Relaxed structures from a DFT study of the gas-phase ligand exchange Ni(acac)2 + AlH3 → NiH(acac) + AlH2(acac); acac: acetylacetonate

They can include metastable forms and fragments. Learned potentials proposed many of the starting structures.

A free molecule (5 C, 8 H, 1 Ni and 2 O atoms, triplet), relaxed in ωB97X-D3(BJ):
16
pbc="F F F"
Ni 2.098 0.905 -1.26
C -1.891 1.781 -0.344
H -1.702 2.783 0.073
H -2.276 1.922 -1.366
H -2.645 1.265 0.265
C -0.585 1.029 -0.413
O 0.322 1.583 -1.118
C -0.453 -0.198 0.263
H -1.313 -0.554 0.831
C 0.679 -1.032 0.212
C 0.656 -2.366 0.917
H 0.847 -3.162 0.18
H 1.478 -2.395 1.648
H -0.297 -2.558 1.426
O 1.763 -0.766 -0.405
H 3.322 1.763 -0.91

A free molecule (5 C, 8 H, 1 Ni and 2 O atoms, singlet), relaxed in ωB97X-D3(BJ):
16
pbc="F F F"
Ni -1.336 -0.202 2.204
C 2.57 0.171 0.746
H 3.002 -0.709 1.248
H 2.863 1.056 1.331
H 2.98 0.25 -0.269
C 1.067 0.052 0.755
O 0.529 -0.041 1.906
C 0.354 0.049 -0.456
H 0.923 0.134 -1.381
C -1.046 -0.058 -0.558
C -1.691 -0.049 -1.923
H -2.269 -0.978 -2.049
H -0.959 0.041 -2.735
H -2.405 0.787 -1.974
O -1.868 -0.166 0.41
H -2.714 -0.336 2.746

The products' complex (1 Al, 10 C, 17 H, 1 Ni and 4 O atoms, triplet), relaxed in ωB97X-D3(BJ):
33
pbc="F F F"
Ni 0.675 0.186 -1.785
C -2.324 2.066 0.639
H -1.802 1.881 1.59
H -2.785 3.062 0.654
H -3.103 1.293 0.542
C -1.345 1.908 -0.488
O -0.77 0.755 -0.563
C -1.09 2.933 -1.388
H -1.622 3.872 -1.238
C -0.236 2.84 -2.53
C -0.151 4.029 -3.459
H -0.778 4.87 -3.136
H -0.453 3.711 -4.468
H 0.899 4.353 -3.52
O 0.461 1.843 -2.854
C 0.745 -4.902 0.828
H 1.572 -5.247 1.462
H 0.973 -5.123 -0.226
H -0.175 -5.448 1.085
C 0.491 -3.426 0.965
O -0.493 -2.965 0.305
C 1.304 -2.631 1.798
H 2.14 -3.094 2.321
C 1.026 -1.283 2.027
C 1.862 -0.468 2.973
H 2.613 -1.073 3.497
H 1.205 0.03 3.701
H 2.367 0.318 2.389
O 0.058 -0.645 1.469
Al -0.871 -1.147 -0.029
H 0.021 -1.348 -1.483
H -2.458 -1.213 -0.014
H 2.045 0.063 -1.065

An intermediate (1 Al, 10 C, 17 H, 1 Ni and 4 O atoms, triplet), relaxed in ωB97X-D3(BJ):
33
pbc="F F F"
Ni 0.514 0.908 0.571
C -2.59 -1.891 1.102
H -3.652 -1.774 1.354
H -2.494 -2.419 0.141
H -2.098 -2.513 1.866
C -1.861 -0.569 1.012
O -0.635 -0.659 0.691
C -2.567 0.62 1.278
H -3.621 0.522 1.536
C -2.039 1.927 1.225
C -2.952 3.098 1.513
H -2.958 3.766 0.638
H -2.54 3.67 2.358
H -3.979 2.788 1.745
O -0.84 2.237 0.952
C 0.36 0.47 -3.716
H 1.227 0.574 -4.387
H -0.185 -0.438 -4.022
H -0.297 1.343 -3.809
C 0.82 0.318 -2.285
O 0.371 1.122 -1.444
C 1.744 -0.757 -2.01
H 1.979 -1.431 -2.835
C 2.384 -0.972 -0.817
C 3.347 -2.102 -0.606
H 2.969 -2.745 0.205
H 3.486 -2.702 -1.514
H 4.319 -1.697 -0.281
O 2.213 -0.186 0.221
Al 2.454 -0.218 2.059
H 2.111 -1.657 2.641
H 3.835 0.488 2.414
H 1.175 0.878 2.202

An intermediate (1 Al, 10 C, 17 H, 1 Ni and 4 O atoms, triplet), relaxed in ωB97X-D3(BJ):
33
pbc="F F F"
Ni 0.561 -0.826 0.588
C -1.112 2.802 2.312
H -1.777 2.843 3.188
H -0.113 3.169 2.577
H -1.548 3.452 1.537
C -1.022 1.39 1.782
O 0.116 0.897 1.644
C -2.272 0.735 1.475
H -3.177 1.334 1.581
C -2.428 -0.578 1.112
C -3.773 -1.183 0.836
H -3.928 -2.047 1.502
H -3.79 -1.558 -0.2
H -4.589 -0.463 0.977
O -1.415 -1.405 1.001
C 0.602 0.795 -3.315
H -0.141 1.593 -3.162
H 1.417 1.167 -3.95
H 0.089 -0.034 -3.827
C 1.085 0.308 -1.968
O 0.168 -0.107 -1.192
C 2.464 0.349 -1.681
H 3.119 0.739 -2.46
C 3.075 -0.058 -0.478
C 4.573 0.075 -0.334
H 5 -0.917 -0.124
H 5.049 0.498 -1.228
H 4.791 0.714 0.536
O 2.482 -0.543 0.536
Al -1.055 -3.083 0.284
H 0.577 -2.64 0.176
H -1.754 -3.235 -1.136
H -1.275 -4.186 1.41

An intermediate (1 Al, 10 C, 17 H, 1 Ni and 4 O atoms, triplet), relaxed in ωB97X-V:
33
pbc="F F F"
Ni 0.529 -0.845 0.589
C -1.04 2.787 2.272
H -2.057 3.187 2.388
H -0.524 2.804 3.245
H -0.464 3.43 1.587
C -1.017 1.373 1.739
O 0.112 0.857 1.588
C -2.276 0.731 1.455
H -3.181 1.329 1.572
C -2.433 -0.586 1.091
C -3.779 -1.196 0.833
H -3.925 -2.059 1.505
H -3.809 -1.573 -0.203
H -4.595 -0.476 0.983
O -1.415 -1.404 0.965
C 0.547 0.765 -3.308
H -0.215 1.546 -3.154
H 1.353 1.158 -3.943
H 0.053 -0.076 -3.82
C 1.043 0.29 -1.961
O 0.136 -0.153 -1.186
C 2.419 0.369 -1.668
H 3.07 0.78 -2.442
C 3.03 -0.029 -0.459
C 4.524 0.138 -0.299
H 4.972 -0.847 -0.093
H 4.999 0.58 -1.186
H 4.718 0.775 0.579
O 2.437 -0.532 0.544
Al -0.99 -3.087 0.287
H 0.622 -2.574 0.205
H -1.658 -3.291 -1.143
H -1.188 -4.169 1.437
